Relaxed structures: Fm-3m Na2S(110) on P-62m CaP(10-10)

3 cells of Na2S(110) on 2 of CaP(10-10), with [1-1-2] along [1-210]; the film is strained by +1.7% and −3.9% in the plane and +0.9% along its normal. The learned potential PET-MAD placed the film on the substrate, for up to three pairs of terminations. DFT then relaxed up to 6 Å on each side of the interface, with the rest of the substrate held and the rest of the film rigid, and the same atoms of each slab alone.

The interface (48 Ca, 48 Na, 48 P and 24 S atoms), relaxed in r2SCAN+rVV10:
168
Lattice="0 7.626 0 -11.4084 0 0 0 0 56" pbc="T T F"
Ca -8.556 5.466 6.589
Ca -2.852 5.466 6.589
P -10.304 7.566 6.624
P -6.817 7.575 6.622
P -4.599 7.566 6.624
P -1.113 7.575 6.622
Ca -5.704 2.434 6.865
Ca 0.001 2.434 6.865
P -9.682 3.79 8.71
P -7.43 3.786 8.707
P -3.978 3.79 8.71
P -1.726 3.786 8.707
Ca -8.556 1.046 8.757
Ca -2.852 1.046 8.757
Ca -5.707 6.144 8.826
Ca -0.003 6.144 8.826
Ca -5.704 2.622 10.82
Ca 0 2.622 10.82
P -10.261 0 10.97
P -6.852 0 10.97
P -4.557 0 10.97
P -1.147 0 10.97
Ca -8.556 5.176 11.129
Ca -2.852 5.176 11.129
Ca -8.556 1.363 13.012
Ca -2.852 1.363 13.012
P -10.261 3.813 13.171
P -6.852 3.813 13.171
P -4.557 3.813 13.171
P -1.147 3.813 13.171
Ca -5.704 6.451 13.338
Ca 0 6.451 13.338
P -9.674 0 15.373
P -7.439 0 15.373
P -3.97 0 15.373
P -1.734 0 15.373
Ca -5.704 2.349 15.373
Ca 0 2.349 15.373
Ca -8.556 4.9 15.373
Ca -2.852 4.9 15.373
Ca -5.704 6.451 17.407
Ca 0 6.451 17.407
P -10.261 3.813 17.574
P -6.852 3.813 17.574
P -4.557 3.813 17.574
P -1.147 3.813 17.574
Ca -8.556 1.363 17.733
Ca -2.852 1.363 17.733
Ca -8.556 5.176 19.616
Ca -2.852 5.176 19.616
P -10.261 0 19.776
P -6.852 0 19.776
P -4.557 0 19.776
P -1.147 0 19.776
Ca -5.704 2.638 19.942
Ca 0 2.638 19.942
Ca -8.556 1.087 21.977
Ca -2.852 1.087 21.977
P -9.674 3.813 21.977
P -7.439 3.813 21.977
P -3.97 3.813 21.977
P -1.734 3.813 21.977
Ca -5.704 6.162 21.977
Ca 0 6.162 21.977
Ca -5.704 2.638 24.012
Ca 0 2.638 24.012
P -10.261 0 24.178
P -6.852 0 24.178
P -4.557 0 24.178
P -1.147 0 24.178
Ca -8.556 5.176 24.338
Ca -2.852 5.176 24.338
Ca -2.857 1.364 26.195
Ca -8.552 1.364 26.255
P -10.246 3.809 26.332
P -6.866 3.836 26.337
P -4.559 3.834 26.338
P -1.14 3.812 26.343
Ca -11.39 6.439 26.57
Ca -5.72 6.46 26.553
P -3.97 0.02 28.498
Ca -0.013 2.259 28.468
Ca -5.724 2.446 28.528
Ca -2.824 4.84 28.547
Ca -8.563 4.96 28.561
P -7.413 0.091 28.699
P -1.738 7.536 28.66
P -9.666 7.625 28.721
P -10.331 3.784 30.506
Ca -5.51 6.501 30.579
P -1.149 3.534 30.717
P -4.536 3.893 30.682
P -6.795 4.073 30.653
Ca -0.086 6.212 30.708
Ca -3.029 1.512 30.752
Ca -8.491 1.793 30.854
Na -2.911 4.927 32.791
S -4.295 0.112 32.936
Na -8.858 4.874 32.852
Na -5.536 2.863 33.085
Na -11.07 2.919 33.217
S -0.256 5.689 33.442
S -8.268 2.264 33.541
Na -6.965 0.024 33.682
Na -1.628 0.231 33.701
S -4.28 3.952 35.523
Na -7.154 3.808 35.639
Na -1.442 4.169 35.612
Na -3.376 1.491 35.701
S -0.557 1.555 35.718
S -7.985 6.386 35.731
Na -5.147 6.436 35.651
Na -10.766 6.556 35.733
Na -9.165 1.337 35.803
Na -7.109 0.13 37.987
S -4.273 0.153 37.987
Na -1.438 0.174 37.987
Na -10.911 2.672 37.987
S -8.076 2.695 37.987
Na -5.241 2.716 37.987
Na -3.306 5.214 37.987
S -0.47 5.237 37.987
Na -9.044 5.258 37.987
Na -9.044 1.445 40.297
Na -3.306 1.401 40.296
S -0.47 1.424 40.297
Na -7.109 3.943 40.296
S -4.273 3.966 40.297
Na -1.438 3.987 40.297
Na -10.911 6.485 40.296
S -8.076 6.508 40.297
Na -5.241 6.529 40.297
Na -7.109 0.13 42.605
S -4.273 0.153 42.606
Na -1.438 0.174 42.606
Na -10.911 2.672 42.605
S -8.076 2.695 42.606
Na -5.241 2.716 42.606
Na -3.306 5.214 42.605
S -0.47 5.237 42.606
Na -9.044 5.258 42.606
Na -9.044 1.445 44.915
Na -3.306 1.401 44.914
S -0.47 1.424 44.915
Na -7.109 3.943 44.914
S -4.273 3.966 44.915
Na -1.438 3.987 44.915
Na -10.911 6.485 44.914
S -8.076 6.508 44.915
Na -5.241 6.529 44.915
Na -7.118 0.126 47.199
Na -1.427 0.178 47.199
Na -10.921 2.668 47.199
Na -5.23 2.72 47.199
Na -3.315 5.21 47.199
Na -9.033 5.262 47.199
S -4.272 0.153 47.269
S -8.075 2.695 47.269
S -0.469 5.237 47.269
Na -9.145 1.36 49.465
S -0.468 1.422 49.458
Na -3.207 1.477 49.474
Na -1.539 3.902 49.465
Na -7.01 4.019 49.474
S -4.271 3.964 49.458
Na -5.342 6.444 49.465
S -8.073 6.506 49.458
Na -10.812 6.561 49.474

The strained slab of Fm-3m Na2S(110) alone (48 Na and 24 S atoms), relaxed in r2SCAN+rVV10:
72
Lattice="0 7.626 0 -11.4084 0 0 0 0 30.24" pbc="T T F"
S -4.277 0.144 7.113
Na -1.545 0.083 7.105
Na -7.015 0.2 7.098
Na -5.347 2.625 7.105
Na -10.818 2.742 7.098
S -8.079 2.687 7.113
Na -9.15 5.167 7.105
S -0.474 5.229 7.113
Na -3.213 5.284 7.098
S -0.475 1.418 9.303
S -4.277 3.96 9.303
S -8.08 6.502 9.303
Na -9.039 1.443 9.371
Na -3.32 1.391 9.372
Na -7.122 3.933 9.372
Na -1.433 3.985 9.371
Na -10.925 6.475 9.372
Na -5.236 6.527 9.371
Na -7.114 0.124 11.655
S -4.279 0.147 11.656
Na -1.444 0.169 11.656
Na -10.917 2.666 11.655
S -8.082 2.689 11.656
Na -5.247 2.711 11.656
Na -3.312 5.208 11.655
S -0.476 5.231 11.656
Na -9.05 5.253 11.656
Na -9.05 1.44 13.965
Na -3.312 1.395 13.965
S -0.476 1.418 13.965
Na -7.114 3.937 13.965
S -4.279 3.96 13.965
Na -1.444 3.982 13.965
Na -10.917 6.479 13.965
S -8.082 6.502 13.965
Na -5.247 6.524 13.965
Na -7.114 0.124 16.274
S -4.279 0.147 16.274
Na -1.444 0.169 16.274
Na -10.917 2.666 16.274
S -8.082 2.689 16.274
Na -5.247 2.711 16.274
Na -3.312 5.208 16.274
S -0.476 5.231 16.274
Na -9.05 5.253 16.274
Na -9.05 1.44 18.584
Na -3.312 1.395 18.583
S -0.476 1.418 18.584
Na -7.114 3.937 18.583
S -4.279 3.96 18.584
Na -1.444 3.982 18.584
Na -10.917 6.479 18.583
S -8.082 6.502 18.584
Na -5.247 6.524 18.584
Na -7.124 0.12 20.868
S -4.278 0.148 20.937
Na -1.433 0.172 20.867
Na -10.927 2.662 20.868
S -8.081 2.69 20.937
Na -5.236 2.714 20.867
Na -3.321 5.204 20.868
S -0.475 5.232 20.937
Na -9.039 5.256 20.867
Na -9.15 1.354 23.134
S -0.474 1.416 23.126
Na -3.213 1.471 23.142
Na -1.545 3.896 23.134
Na -7.016 4.013 23.142
S -4.277 3.958 23.126
Na -5.348 6.438 23.134
S -8.079 6.5 23.126
Na -10.818 6.555 23.142
